Relaxed surfaces of TiONb3 (P4/nmm)

Miller indices refer to the conventional cell with roughly a = 3.2 Å, c = 14.4 Å. A slab's termination, or an adsorbate's site, needn't be the most stable one. Unless it was free, the lattice is the bulk crystal's, which may come from another functional.

A (001) slab (6 Nb, 2 O and 2 Ti atoms), relaxed in PBEsol:
10
Lattice="3.1509 0 0 0 3.1509 0 0 0 27.5349" pbc="T T F"
O 0.788 0.788 7.386
Ti 2.363 2.363 7.798
Nb 0.788 0.788 9.579
Nb 2.363 2.363 11.222
Nb 0.788 0.788 12.9
Nb 2.363 2.363 14.634
Nb 0.788 0.788 16.313
Nb 2.363 2.363 17.956
Ti 0.788 0.788 19.737
O 2.363 2.363 20.149
